Relaxed point defects in Ti7Sn3O20 (Cmmm)

Each is one defect in a periodic cell, named by the atoms that it adds and removes. Nearby atoms may have rearranged, and its site needn't be the most stable one. Unless it was free, the lattice is the bulk crystal's, which may come from another functional.

Mo in place of one Sn atom (MoO80Sn11Ti28, charge +1, atomic moments summing to 1 μB), loosely relaxed in HSE06:
120
Lattice="6.5727 -6.5723 0 -6.5727 -6.5723 0 0 0 -15.1533" pbc="T T T"
O -4.566 -6.562 -15.152
O -2.007 -6.563 -15.151
O -0.004 -11.832 -13.711
Ti -0.006 -9.856 -13.687
O 3.286 -8.552 -13.707
O -3.287 -8.535 -13.731
O 0 -7.875 -13.713
Ti -3.284 -6.557 -13.672
Ti 3.287 -6.563 -13.717
O 0.002 -5.259 -13.711
O -3.287 -4.592 -13.721
O 3.286 -4.583 -13.71
Ti -0.002 -3.283 -13.684
O -0.001 -1.302 -13.713
O -1.235 -9.851 -12.14
O 1.229 -9.853 -12.137
Sn -3.288 -9.823 -12.146
Sn -6.565 -6.567 -12.122
O -4.513 -6.569 -12.14
O -2.06 -6.569 -12.141
Sn -0.009 -6.567 -12.122
O 2.051 -6.576 -12.134
O 4.52 -6.576 -12.134
Sn -3.287 -3.305 -12.129
O -1.23 -3.28 -12.137
O 1.233 -3.279 -12.14
Ti 3.285 -6.669 -10.691
Ti 0.007 -9.849 -10.64
O 3.286 -8.552 -10.558
Ti -3.289 -6.581 -10.604
O -3.287 -4.606 -10.55
O 3.286 -4.595 -10.57
Ti -0.006 -3.277 -10.637
O 0.008 -11.827 -10.541
O -3.287 -8.538 -10.543
O -0.017 -7.877 -10.537
O -0.009 -5.255 -10.541
O 0.015 -1.304 -10.537
O 1.316 -9.862 -9.157
O -1.326 -9.849 -9.152
O 1.978 -6.565 -9.152
O 4.593 -6.565 -9.151
Ti 3.288 -3.399 -9.175
O -1.316 -3.29 -9.156
O 1.325 -3.277 -9.153
O -4.556 -6.555 -9.098
O -2.018 -6.555 -9.097
Ti 0.055 -6.559 -9.08
Ti 6.515 -6.558 -9.08
Ti -3.287 -3.349 -9.057
O -0.015 -11.907 -7.579
Sn -0.006 -9.851 -7.579
O 3.285 -8.655 -7.58
O -3.287 -8.492 -7.574
O 0.004 -7.795 -7.578
Mo -3.286 -6.71 -7.6
Sn 3.285 -6.588 -7.579
O 0.013 -5.335 -7.579
O -3.287 -4.584 -7.577
O 3.285 -4.487 -7.579
Sn 0.006 -3.278 -7.579
O -0.006 -1.223 -7.578
O -4.56 -6.554 -6.063
O -2.014 -6.554 -6.064
Ti 0.061 -6.565 -6.077
Ti 6.508 -6.565 -6.077
Ti -3.279 -3.348 -6.099
O -1.326 -9.851 -6.006
O 1.314 -9.861 -6
O 1.979 -6.565 -6.006
O 4.591 -6.565 -6.007
Ti 3.29 -3.4 -5.983
O -1.317 -3.289 -6.002
O 1.324 -3.278 -6.004
O 0.008 -11.828 -4.615
O 3.286 -8.551 -4.599
O -3.287 -8.538 -4.616
O -0.016 -7.876 -4.62
Ti -3.288 -6.582 -4.618
O -0.01 -5.255 -4.616
O -3.287 -4.604 -4.608
O 3.286 -4.596 -4.587
O 0.015 -1.304 -4.62
Ti 0.014 -9.854 -4.523
Ti 3.285 -6.668 -4.462
Ti 0.002 -3.282 -4.518
O -1.234 -9.851 -3.016
O 1.229 -9.853 -3.021
Sn -3.286 -9.822 -3.014
Sn -6.568 -6.567 -3.036
O -4.515 -6.568 -3.018
O -2.058 -6.568 -3.017
Sn -0.006 -6.567 -3.036
O 2.051 -6.576 -3.023
O 4.52 -6.576 -3.022
Sn -3.286 -3.305 -3.029
O -1.23 -3.281 -3.019
O 1.234 -3.279 -3.018
Ti -0.01 -9.856 -1.475
O 3.285 -8.553 -1.45
Ti -3.285 -6.557 -1.55
Ti -0.007 -3.283 -1.47
O -0.002 -11.832 -1.445
O -3.287 -8.532 -1.427
O -0.001 -7.874 -1.444
Ti 3.286 -6.563 -1.434
O 0.001 -5.26 -1.445
O -3.287 -4.594 -1.436
O 3.285 -4.581 -1.448
O 0 -1.302 -1.444
O -1.273 -9.854 -0.002
O 1.271 -9.853 -0.001
Ti 3.275 -9.837 -0.002
Ti -6.486 -6.57 -0.001
Ti -0.082 -6.57 -0.001
O 2.025 -6.568 -0.002
O 4.545 -6.568 -0.002
O -1.271 -3.281 -0.002
O 1.272 -3.282 -0.001
Ti 3.276 -3.284 -0.002

Mo in place of one Sn atom (MoO80Sn11Ti28, atomic moments summing to 1.9 μB), relaxed in HSE06:
120
Lattice="6.5727 -6.5723 0 -6.5727 -6.5723 0 0 0 -15.1533" pbc="T T T"
O -0.002 -11.836 -13.714
Ti -0.002 -9.859 -13.685
O -3.284 -8.55 -13.716
O 3.288 -8.553 -13.713
O 0.001 -7.882 -13.716
Ti 3.297 -6.571 -13.713
O 0.001 -5.262 -13.716
O -3.284 -4.594 -13.717
O 3.287 -4.591 -13.713
Ti -0.003 -3.285 -13.684
O -0.002 -1.308 -13.714
Ti -3.294 -6.571 -13.637
O -4.512 -6.572 -12.151
O -1.231 -9.859 -12.141
O 1.232 -9.86 -12.146
Sn -6.559 -6.572 -12.121
O -2.051 -6.572 -12.147
Sn -0.001 -6.572 -12.128
O 2.056 -6.572 -12.142
O 4.526 -6.572 -12.137
Sn -3.286 -3.287 -12.123
O -1.231 -3.285 -12.141
O 1.232 -3.285 -12.146
Sn 3.286 -3.285 -12.123
Ti 3.279 -6.573 -10.673
Ti 0.003 -9.852 -10.638
O -3.293 -8.544 -10.551
O 0.011 -7.889 -10.555
Ti -3.253 -6.572 -10.56
O 0.01 -5.256 -10.555
O -3.292 -4.6 -10.551
Ti 0.004 -3.288 -10.637
O 0.017 -11.833 -10.541
O 3.291 -8.542 -10.549
O 3.291 -4.601 -10.548
O 0.018 -1.311 -10.541
O -1.312 -9.854 -9.161
O 1.317 -9.861 -9.156
O -1.963 -6.573 -9.18
O 1.979 -6.572 -9.155
O 4.604 -6.572 -9.151
O -1.312 -3.29 -9.161
O 1.316 -3.283 -9.156
Ti -3.287 -9.852 -9.087
O -4.554 -6.572 -9.102
Ti 0.028 -6.569 -9.087
Ti 6.524 -6.569 -9.084
Ti -3.287 -3.293 -9.087
O -0.005 -11.914 -7.577
Sn 0 -9.858 -7.579
O -3.287 -8.587 -7.579
O 3.285 -8.638 -7.579
O 0.004 -7.802 -7.58
Mo -3.287 -6.575 -7.579
Sn 3.285 -6.573 -7.579
O 0.004 -5.341 -7.581
O -3.287 -4.558 -7.579
O 3.285 -4.507 -7.579
Sn 0 -3.286 -7.579
O -0.005 -1.23 -7.577
Ti -3.284 -9.855 -6.07
O -2.021 -6.572 -6.056
Ti 0.046 -6.574 -6.074
Ti 6.541 -6.574 -6.071
Ti -3.283 -3.296 -6.072
O -1.318 -9.856 -6.002
O 1.31 -9.862 -5.996
O -4.611 -6.573 -5.979
O 1.967 -6.572 -6.007
O 4.592 -6.572 -6.004
O -1.318 -3.289 -6.002
O 1.31 -3.283 -5.996
O -0.012 -11.828 -4.603
O -3.281 -8.544 -4.606
O 3.281 -8.542 -4.609
O -0.019 -7.883 -4.617
Ti -3.323 -6.574 -4.6
O -0.019 -5.261 -4.617
O -3.281 -4.6 -4.607
O 3.281 -4.601 -4.609
O -0.013 -1.316 -4.603
Ti 0 -9.865 -4.521
Ti 3.291 -6.576 -4.483
Ti 0 -3.283 -4.519
O -1.233 -9.857 -3.012
O 1.229 -9.857 -3.017
O -4.523 -6.572 -3.01
O -2.062 -6.572 -3.007
Sn -0.014 -6.572 -3.037
O 2.045 -6.572 -3.021
O 4.516 -6.572 -3.016
Sn -3.287 -3.287 -3.035
O -1.233 -3.287 -3.012
O 1.229 -3.287 -3.017
Sn 3.285 -3.285 -3.034
Sn 0 0 -3.03
Ti -0.004 -9.858 -1.475
Ti -3.276 -6.572 -1.523
Ti -0.004 -3.286 -1.472
O -0.002 -11.835 -1.442
O -3.289 -8.55 -1.441
O 3.284 -8.553 -1.445
O 0.001 -7.88 -1.444
Ti 3.277 -6.571 -1.443
O 0.001 -5.264 -1.444
O -3.289 -4.594 -1.441
O 3.284 -4.591 -1.444
O -0.002 -1.309 -1.441
O -1.273 -9.857 -0.002
O 1.272 -9.86 -0.002
Ti 3.28 -9.861 -0.002
Ti -6.495 -6.572 -0.001
O -4.567 -6.572 0
O -2.007 -6.572 -0.003
Ti -0.074 -6.572 -0.004
O 2.02 -6.572 0.001
O 4.55 -6.572 -0.005
O -1.273 -3.287 -0.002
O 1.272 -3.284 -0.002
Ti 3.282 -3.281 -0.002

As in place of one Ti atom (AsO80Sn12Ti27, charge +1), loosely relaxed in r2SCAN:
120
Lattice="6.5727 -6.5723 0 -6.5727 -6.5723 0 0 0 -15.1533" pbc="T T T"
O 0.003 -11.896 -13.806
O 0.004 -1.251 -13.806
Ti 0.002 -9.843 -13.69
O -3.285 -8.543 -13.718
O 3.287 -8.544 -13.719
O 0.002 -7.888 -13.718
Ti -3.286 -6.573 -13.657
Ti 3.292 -6.573 -13.664
O 0.002 -5.26 -13.719
O -3.284 -4.604 -13.719
O 3.287 -4.603 -13.718
Ti 0.001 -3.299 -13.691
O -1.231 -9.887 -12.17
O 1.234 -9.888 -12.169
O -4.528 -6.573 -12.15
O -2.054 -6.573 -12.165
O 2.058 -6.573 -12.166
O 4.532 -6.573 -12.152
O -1.231 -3.259 -12.17
O 1.234 -3.259 -12.169
Sn -6.572 -6.572 -12.141
Sn 0.003 -6.574 -12.12
Sn -3.285 -3.287 -12.129
Sn 3.288 -3.287 -12.128
O 0.002 -11.83 -10.568
Ti 0.001 -9.865 -10.637
O -3.277 -8.538 -10.56
O 3.281 -8.538 -10.56
O 0.002 -7.898 -10.564
Ti -3.291 -6.573 -10.623
Ti 3.294 -6.573 -10.628
O 0.001 -5.248 -10.565
O -3.277 -4.608 -10.559
O 3.281 -4.608 -10.559
Ti 0.001 -3.281 -10.636
O 0.002 -1.316 -10.569
O -1.313 -9.864 -9.166
O 1.316 -9.865 -9.166
O -4.599 -6.573 -9.162
O -1.966 -6.573 -9.163
O 1.969 -6.573 -9.164
O 4.603 -6.573 -9.163
O -1.313 -3.281 -9.166
O 1.316 -3.281 -9.166
Ti 0.002 -6.573 -9.089
Ti -3.285 -3.286 -9.092
Ti 3.288 -3.287 -9.092
Ti 0 -0.001 -9.094
O 0.001 -11.914 -7.578
Sn 0.001 -9.861 -7.579
O -3.282 -8.624 -7.578
O 3.285 -8.624 -7.578
O 0.002 -7.808 -7.578
Sn -3.279 -6.573 -7.575
Sn 3.283 -6.573 -7.579
O 0.002 -5.338 -7.578
O -3.281 -4.521 -7.578
O 3.285 -4.521 -7.578
Sn 0.002 -3.284 -7.579
O 0.001 -1.232 -7.578
Ti -3.285 -9.858 -6.063
Ti -6.566 -6.573 -6.061
Ti 0.002 -6.573 -6.066
Ti -3.285 -3.287 -6.063
O -1.313 -9.864 -5.99
O 1.316 -9.864 -5.99
O -4.601 -6.573 -5.993
O -1.966 -6.573 -5.989
O 1.968 -6.573 -5.992
O 4.601 -6.573 -5.992
O -1.313 -3.281 -5.99
O 1.315 -3.281 -5.99
O 0.001 -11.829 -4.587
O -3.279 -8.538 -4.597
O 3.281 -8.538 -4.596
O 0.002 -7.898 -4.592
O 0.002 -5.248 -4.592
O -3.279 -4.608 -4.597
O 3.28 -4.608 -4.596
O 0.001 -1.316 -4.587
Ti 0.001 -9.865 -4.519
Ti -3.286 -6.573 -4.521
Ti 3.294 -6.573 -4.529
Ti 0.001 -3.28 -4.519
O -1.232 -9.887 -2.987
O 1.234 -9.888 -2.986
Sn -6.571 -6.573 -3.015
O -4.529 -6.573 -3.002
O -2.055 -6.573 -2.993
Sn 0 -6.574 -3.036
O 2.057 -6.573 -2.989
O 4.531 -6.573 -3.005
Sn -3.285 -3.288 -3.027
O -1.232 -3.259 -2.986
O 1.234 -3.259 -2.986
Sn 3.287 -3.286 -3.027
Ti 0.002 -9.844 -1.465
Ti -3.296 -6.573 -1.485
Ti 3.289 -6.573 -1.494
Ti 0.002 -3.298 -1.466
O -0.001 -11.896 -1.351
O -3.282 -8.544 -1.437
O 3.287 -8.544 -1.437
O 0.002 -7.888 -1.437
O 0.001 -5.259 -1.437
O -3.282 -4.602 -1.437
O 3.287 -4.603 -1.437
O -0.001 -1.25 -1.351
Ti -3.284 -9.859 -0.001
O -1.277 -9.861 -0.001
O 1.281 -9.861 -0.001
O -4.677 -6.573 -0.007
O -2.033 -6.573 0.001
Ti 0 -6.57 -0.002
O 2.037 -6.573 -0.001
O 4.682 -6.574 -0.001
As 6.569 -6.572 -0.001
Ti -3.285 -3.286 -0.001
O -1.277 -3.285 -0.001
O 1.28 -3.286 -0.002

As in place of one Ti atom (AsO80Sn12Ti27, charge -1), loosely relaxed in r2SCAN:
120
Lattice="6.5727 -6.5723 0 -6.5727 -6.5723 0 0 0 -15.1533" pbc="T T T"
O 0 -11.86 -13.725
O -3.314 -8.539 -13.735
O 3.315 -8.539 -13.735
O 0 -7.857 -13.724
Ti -3.287 -6.573 -13.684
Ti 3.286 -6.573 -13.684
O 0 -5.248 -13.721
O -3.258 -4.607 -13.736
O 3.258 -4.608 -13.736
Ti 0.001 -3.29 -13.701
O 0 -1.321 -13.723
Ti 0 -9.863 -13.607
O -1.294 -9.86 -12.307
O 1.295 -9.86 -12.309
O -1.238 -3.287 -12.152
O 1.239 -3.287 -12.152
O -4.521 -6.583 -12.148
O -2.051 -6.562 -12.147
O 2.051 -6.562 -12.148
O 4.521 -6.583 -12.148
Sn 0 -6.543 -12.127
Sn -3.273 -3.287 -12.142
Sn 3.273 -3.287 -12.143
Sn 0 -0.028 -12.126
O -3.256 -8.547 -10.555
O 3.256 -8.546 -10.555
Ti -3.285 -6.573 -10.631
Ti 3.287 -6.573 -10.631
O 0 -5.226 -10.561
O -3.316 -4.6 -10.554
O 3.316 -4.599 -10.554
Ti -0.001 -3.286 -10.636
O 0 -1.349 -10.562
O 0 -11.909 -10.526
As 0 -9.857 -10.497
O -0.001 -7.808 -10.527
O -4.595 -6.59 -9.152
O -1.978 -6.557 -9.153
O 1.977 -6.557 -9.152
O 4.595 -6.59 -9.152
O -1.324 -3.287 -9.151
Ti 0.001 -13.13 -9.083
O -1.305 -9.858 -9.069
O 1.306 -9.858 -9.067
Ti 0.001 -6.586 -9.081
Ti -3.277 -3.287 -9.092
O 1.324 -3.287 -9.15
Ti 3.274 -3.287 -9.091
O 0 -11.922 -7.562
O -3.287 -8.623 -7.572
O 3.288 -8.623 -7.573
O 0 -7.796 -7.562
Sn -3.286 -6.573 -7.57
Sn 3.286 -6.573 -7.57
O 0 -5.321 -7.557
O -3.285 -4.522 -7.573
O 3.286 -4.523 -7.573
Sn -0.001 -3.287 -7.566
O 0 -1.252 -7.557
Sn 0 -9.859 -7.498
Ti 0 -6.56 -6.06
Ti -3.283 -3.287 -6.064
Ti 3.284 -3.287 -6.064
Ti 0 -0.014 -6.06
O -1.329 -9.859 -5.958
O 1.329 -9.859 -5.958
O -4.603 -6.573 -5.992
O -1.97 -6.573 -5.992
O 1.97 -6.573 -5.992
O 4.603 -6.573 -5.992
O -1.319 -3.287 -5.985
O 1.319 -3.286 -5.986
O 0 -11.826 -4.599
O -3.295 -8.535 -4.602
O 3.294 -8.535 -4.602
O 0 -7.891 -4.599
O 0 -5.249 -4.599
O -3.278 -4.611 -4.602
O 3.278 -4.611 -4.602
O 0 -1.323 -4.599
Ti 0 -9.859 -4.457
Ti -3.286 -6.573 -4.513
Ti 3.286 -6.573 -4.513
Ti 0 -3.287 -4.506
O -1.245 -9.859 -3.007
O 1.246 -9.859 -3.007
O -4.525 -6.565 -3.012
O -2.048 -6.581 -3.011
Sn 0 -6.569 -3.035
O 2.048 -6.581 -3.011
O 4.525 -6.565 -3.012
Sn -3.282 -3.287 -3.038
O -1.238 -3.286 -3.015
O 1.238 -3.286 -3.015
Sn 3.282 -3.287 -3.038
Sn 0 -0.003 -3.033
O -3.306 -8.543 -1.456
O 3.306 -8.543 -1.456
Ti -3.286 -6.573 -1.474
Ti 3.287 -6.573 -1.474
O 0 -5.257 -1.452
O -3.266 -4.603 -1.456
O 3.266 -4.603 -1.456
Ti 0 -3.29 -1.464
O 0 -1.314 -1.451
O 0 -11.837 -1.449
Ti 0 -9.863 -1.426
O 0 -7.877 -1.448
O -1.309 -9.858 -0.063
O 1.309 -9.858 -0.063
Ti 0 -13.137 -0.001
Ti -3.257 -9.859 -0.012
Ti 3.259 -9.859 -0.012
O -4.566 -6.563 -0.01
O -2.007 -6.583 -0.01
Ti 0 -6.593 -0.001
O 2.007 -6.583 -0.01
O 4.566 -6.563 -0.01
O -1.273 -3.286 -0.011
O 1.273 -3.286 -0.01

As in place of one Ti atom (AsO80Sn12Ti27, atomic moments summing to 0.9 μB), loosely relaxed in r2SCAN:
120
Lattice="6.5727 -6.5723 0 -6.5727 -6.5723 0 0 0 -15.1533" pbc="T T T"
O 4.569 -6.569 -15.152
O -1.284 -3.288 -15.15
O 1.284 -3.288 -15.151
Ti -3.27 -9.86 -15.144
O -1.246 -9.859 -15.066
O 1.246 -9.859 -15.068
Ti 3.272 -9.86 -15.144
O 0 -11.77 -13.702
As 0.001 -9.858 -13.678
O -3.287 -8.542 -13.71
O 3.288 -8.542 -13.71
O 0 -7.95 -13.701
Ti -3.286 -6.573 -13.68
Ti 3.286 -6.573 -13.68
O 0 -5.285 -13.702
O -3.285 -4.605 -13.71
O 3.286 -4.605 -13.711
Ti -0.001 -3.284 -13.692
O 0 -1.292 -13.702
O -1.206 -9.859 -12.223
O 1.206 -9.859 -12.224
O -1.238 -3.288 -12.152
O 1.238 -3.288 -12.152
Sn 0 -13.131 -12.121
Sn -3.28 -9.86 -12.135
Sn 3.28 -9.86 -12.135
O -4.525 -6.573 -12.147
O -2.047 -6.575 -12.146
Sn 0 -6.589 -12.121
O 2.047 -6.574 -12.147
O 4.526 -6.572 -12.146
Ti 0.001 -3.287 -10.651
O 0.002 -11.826 -10.552
Ti 0 -9.859 -10.621
O -3.266 -8.545 -10.565
O 3.265 -8.544 -10.565
O 0.002 -7.893 -10.552
Ti -3.287 -6.573 -10.64
Ti 3.286 -6.573 -10.64
O 0 -5.253 -10.554
O -3.308 -4.602 -10.565
O 3.306 -4.602 -10.565
O 0 -1.321 -10.554
O -1.313 -9.86 -9.161
O 1.312 -9.86 -9.16
O -4.602 -6.581 -9.162
O -1.97 -6.566 -9.163
O 1.971 -6.565 -9.162
O 4.602 -6.58 -9.163
O -1.322 -3.287 -9.165
O 1.321 -3.287 -9.164
Ti 0 -6.568 -9.09
Ti -3.282 -3.287 -9.088
Ti 3.282 -3.287 -9.089
Ti 0 -0.004 -9.09
O 0 -11.911 -7.579
Sn -0.001 -9.859 -7.573
O -3.283 -8.624 -7.581
O 3.284 -8.624 -7.581
O 0 -7.807 -7.579
Sn -3.286 -6.573 -7.579
Sn 3.287 -6.573 -7.579
O 0 -5.335 -7.578
O -3.288 -4.522 -7.581
O 3.29 -4.522 -7.581
Sn 0 -3.287 -7.584
O 0 -1.239 -7.577
Ti -3.284 -9.859 -6.064
Ti 3.283 -9.859 -6.064
Ti 0 -6.577 -6.067
Ti 6.572 -6.571 -6.067
O -1.316 -9.859 -5.992
O 1.317 -9.859 -5.994
O -4.602 -6.572 -5.996
O -1.97 -6.575 -5.996
O 1.97 -6.574 -5.996
O 4.603 -6.571 -5.996
O -1.316 -3.287 -5.997
O 1.316 -3.287 -5.997
O 0.001 -11.827 -4.6
O -3.288 -8.54 -4.602
O 3.287 -8.54 -4.602
O 0.001 -7.891 -4.601
O 0 -5.25 -4.602
O -3.286 -4.606 -4.602
O 3.285 -4.606 -4.602
O 0 -1.324 -4.603
Ti 0 -9.86 -4.515
Ti -3.287 -6.573 -4.516
Ti 3.286 -6.573 -4.516
Ti -0.001 -3.287 -4.525
O -1.243 -9.859 -3.009
O 1.244 -9.859 -3.006
O -4.524 -6.582 -3.006
O -2.049 -6.564 -3.006
Sn 0 -6.569 -3.031
O 2.049 -6.564 -3.006
O 4.524 -6.582 -3.006
Sn -3.283 -3.287 -3.026
O -1.237 -3.287 -3.001
O 1.237 -3.287 -3
Sn 3.283 -3.287 -3.027
Sn 0 -0.006 -3.031
Ti 0 -9.857 -1.491
Ti -3.286 -6.573 -1.469
Ti 3.287 -6.574 -1.468
Ti 0.001 -3.285 -1.471
O -0.001 -11.829 -1.449
O -3.267 -8.549 -1.435
O 3.268 -8.549 -1.434
O -0.001 -7.891 -1.449
O 0 -5.265 -1.431
O -3.305 -4.597 -1.434
O 3.306 -4.597 -1.434
O 0 -1.311 -1.431
Ti 0.001 -13.13 -0.008
O -4.569 -6.569 0.001
O -2.004 -6.578 0.001
Ti 0 -6.582 -0.008
O 2.003 -6.578 0.001

As in place of one Ti atom (AsO80Sn12Ti27, charge +1), loosely relaxed in HSE06:
120
Lattice="6.5727 -6.5723 0 -6.5727 -6.5723 0 0 0 -15.1533" pbc="T T T"
Ti -3.274 -3.287 -15.138
O -1.272 -3.287 -15.147
O 1.272 -3.287 -15.147
Ti 3.285 -3.287 -15.138
O -1.226 -9.859 -15.042
O 1.225 -9.859 -15.043
O 0 -11.742 -13.701
As 0 -9.858 -13.68
O -3.3 -8.548 -13.716
O 3.299 -8.548 -13.716
O 0 -7.976 -13.701
Ti -3.287 -6.574 -13.679
Ti 3.286 -6.573 -13.679
O 0 -5.306 -13.714
O -3.273 -4.599 -13.717
O 3.273 -4.599 -13.716
Ti 0.001 -3.281 -13.682
O 0 -1.268 -13.713
O -1.183 -9.859 -12.254
O 1.183 -9.86 -12.254
O -1.234 -3.287 -12.159
O 1.234 -3.287 -12.158
Sn -0.001 -13.108 -12.124
Sn -3.264 -9.86 -12.138
Sn 3.265 -9.86 -12.138
O -4.52 -6.566 -12.148
O -2.054 -6.58 -12.148
Sn 0 -6.611 -12.124
O 2.053 -6.581 -12.148
O 4.519 -6.566 -12.148
Ti 0 -3.287 -10.669
Ti 0.001 -9.858 -10.566
O -3.268 -8.552 -10.569
O 3.268 -8.552 -10.569
Ti -3.286 -6.573 -10.64
Ti 3.286 -6.574 -10.64
O 0 -5.26 -10.563
O -3.305 -4.595 -10.569
O 3.305 -4.595 -10.569
O 0 -1.315 -10.564
O 0 -11.82 -10.547
O 0 -7.9 -10.548
O -1.308 -9.86 -9.178
O 1.308 -9.86 -9.178
O -4.598 -6.584 -9.164
O -1.974 -6.563 -9.164
O 1.974 -6.563 -9.164
O 4.598 -6.584 -9.164
O -1.311 -3.287 -9.164
O 1.311 -3.287 -9.164
Ti 0 -6.555 -9.089
Ti -3.246 -3.287 -9.089
Ti 3.248 -3.287 -9.09
Ti 0 -0.017 -9.09
O 0 -11.912 -7.582
Sn 0 -9.86 -7.574
O -3.282 -8.631 -7.582
O 3.282 -8.631 -7.582
O 0 -7.808 -7.582
Sn -3.286 -6.573 -7.579
Sn 3.286 -6.573 -7.579
O 0 -5.341 -7.577
O -3.29 -4.516 -7.582
O 3.29 -4.516 -7.582
Sn 0 -3.287 -7.577
O 0 -1.234 -7.577
Ti 0 -6.577 -6.069
Ti -3.28 -3.287 -6.064
Ti 3.275 -3.287 -6.064
Ti 0 0 -6.07
O -1.311 -9.86 -5.99
O 1.311 -9.86 -5.99
O -4.599 -6.574 -5.994
O -1.973 -6.573 -5.994
O 1.973 -6.573 -5.994
O 4.6 -6.574 -5.994
O -1.313 -3.287 -5.994
O 1.312 -3.287 -5.995
O 0 -11.824 -4.6
O -3.283 -8.547 -4.596
O 3.283 -8.547 -4.596
O 0 -7.895 -4.599
O 0 -5.256 -4.6
O -3.289 -4.6 -4.596
O 3.289 -4.6 -4.596
O 0 -1.319 -4.6
Ti -0.004 -9.861 -4.545
Ti -3.287 -6.573 -4.517
Ti 3.286 -6.573 -4.517
Ti -0.003 -3.288 -4.519
Sn 0 -13.141 -3.035
O -1.229 -9.859 -2.985
O 1.23 -9.859 -2.986
O -4.519 -6.581 -3.003
O -2.054 -6.566 -3.003
Sn 0 -6.578 -3.035
O 2.054 -6.566 -3.003
O 4.519 -6.581 -3.003
Sn -3.28 -3.287 -3.023
O -1.227 -3.287 -2.994
O 1.229 -3.287 -2.994
Sn 3.281 -3.287 -3.023
Ti 0.006 -9.854 -1.522
Ti -3.286 -6.573 -1.468
Ti 3.286 -6.573 -1.467
Ti 0.004 -3.284 -1.473
O 0 -11.824 -1.442
O -3.263 -8.559 -1.427
O 3.264 -8.559 -1.427
O 0 -7.895 -1.442
O 0 -5.279 -1.426
O -3.309 -4.588 -1.427
O 3.31 -4.588 -1.427
O 0 -1.296 -1.426
Ti 0 -13.139 -0.017
O -4.564 -6.569 0
O -2.009 -6.578 0
Ti -0.001 -6.568 -0.014
O 2.009 -6.578 -0.001
O 4.564 -6.569 0

As in place of one Ti atom (AsO80Sn12Ti27, atomic moments summing to 0.9 μB), loosely relaxed in HSE06:
120
Lattice="6.5727 -6.5723 0 -6.5727 -6.5723 0 0 0 -15.1533" pbc="T T T"
O -4.562 -6.568 -15.151
O -2.012 -6.577 -15.151
O 2.011 -6.577 -15.151
O 4.561 -6.568 -15.151
Ti -3.228 -9.859 -15.136
Ti 3.227 -9.859 -15.137
O -1.276 -3.287 -15.145
O 1.275 -3.287 -15.145
O -1.24 -9.859 -14.973
O 1.239 -9.859 -14.973
O 0 -11.753 -13.684
O -3.304 -8.545 -13.71
O 3.304 -8.545 -13.71
O 0 -7.965 -13.684
Ti -3.287 -6.573 -13.68
Ti 3.286 -6.573 -13.68
O 0 -5.302 -13.709
O -3.269 -4.601 -13.71
O 3.269 -4.601 -13.71
Ti -0.001 -3.285 -13.72
O 0 -1.272 -13.708
As 0 -9.858 -13.637
O -1.185 -9.859 -12.225
O 1.185 -9.859 -12.225
O -1.237 -3.287 -12.156
O 1.237 -3.287 -12.156
Sn 0 -13.117 -12.118
Sn -3.271 -9.859 -12.133
Sn 3.271 -9.859 -12.134
O -4.519 -6.565 -12.147
O -2.054 -6.581 -12.147
Sn 0 -6.602 -12.118
O 2.053 -6.581 -12.147
O 4.519 -6.565 -12.147
Ti 0.001 -3.287 -10.695
O -3.268 -8.55 -10.57
O 3.268 -8.55 -10.57
Ti -3.287 -6.573 -10.644
Ti 3.286 -6.573 -10.644
O 0 -5.258 -10.563
O -3.305 -4.596 -10.57
O 3.305 -4.596 -10.57
O 0 -1.316 -10.563
O 0 -11.823 -10.548
Ti 0 -9.859 -10.544
O 0 -7.895 -10.548
O -1.307 -9.859 -9.173
O 1.306 -9.859 -9.172
O -4.598 -6.582 -9.169
O -1.975 -6.564 -9.169
O 1.974 -6.564 -9.169
O 4.598 -6.582 -9.17
O -1.311 -3.287 -9.17
O 1.311 -3.287 -9.17
Ti 0 -6.554 -9.085
Ti -3.235 -3.287 -9.085
Ti 3.235 -3.287 -9.085
Ti -0.001 -0.019 -9.085
O 0 -11.914 -7.588
Sn 0 -9.859 -7.559
O -3.29 -8.629 -7.594
O 3.29 -8.629 -7.594
O 0 -7.804 -7.588
Sn -3.287 -6.573 -7.584
Sn 3.286 -6.573 -7.584
O 0 -5.34 -7.585
O -3.283 -4.517 -7.594
O 3.283 -4.517 -7.594
Sn 0 -3.287 -7.58
O 0 -1.233 -7.584
Ti 0 -13.13 -6.066
Ti -3.252 -9.859 -6.065
Ti 3.251 -9.859 -6.065
Ti 0 -6.589 -6.067
O -1.321 -9.859 -6.009
O 1.321 -9.859 -6.01
O -4.599 -6.567 -6.001
O -1.975 -6.579 -6.001
O 1.974 -6.578 -6.001
O 4.598 -6.567 -6.001
O -1.31 -3.287 -5.998
O 1.31 -3.287 -5.998
O 0 -11.84 -4.608
O -3.3 -8.54 -4.61
O 3.299 -8.54 -4.61
O 0 -7.878 -4.609
O 0 -5.257 -4.603
O -3.273 -4.606 -4.61
O 3.273 -4.606 -4.61
O 0 -1.317 -4.603
Ti -3.287 -6.573 -4.523
Ti 3.286 -6.573 -4.523
Ti -0.001 -3.287 -4.549
Ti 0 -9.859 -4.448
O -1.268 -9.859 -3.075
O 1.267 -9.859 -3.074
O -4.517 -6.582 -3.002
O -2.056 -6.564 -3.002
Sn 0 -6.566 -3.037
O 2.056 -6.564 -3.002
O 4.517 -6.582 -3.002
Sn -3.273 -3.287 -3.034
O -1.229 -3.287 -2.997
O 1.228 -3.287 -2.996
Sn 3.272 -3.287 -3.034
Sn 0 -0.008 -3.037
Ti -0.001 -9.858 -1.464
Ti -3.286 -6.573 -1.469
Ti 3.287 -6.573 -1.469
Ti 0 -3.285 -1.476
O 0 -11.856 -1.438
O -3.254 -8.559 -1.425
O 3.254 -8.559 -1.425
O 0 -7.862 -1.438
O 0 -5.27 -1.423
O -3.319 -4.587 -1.425
O 3.318 -4.587 -1.425
O 0 -1.304 -1.423
Ti 0 -13.134 -0.017
Ti -0.001 -6.579 -0.017
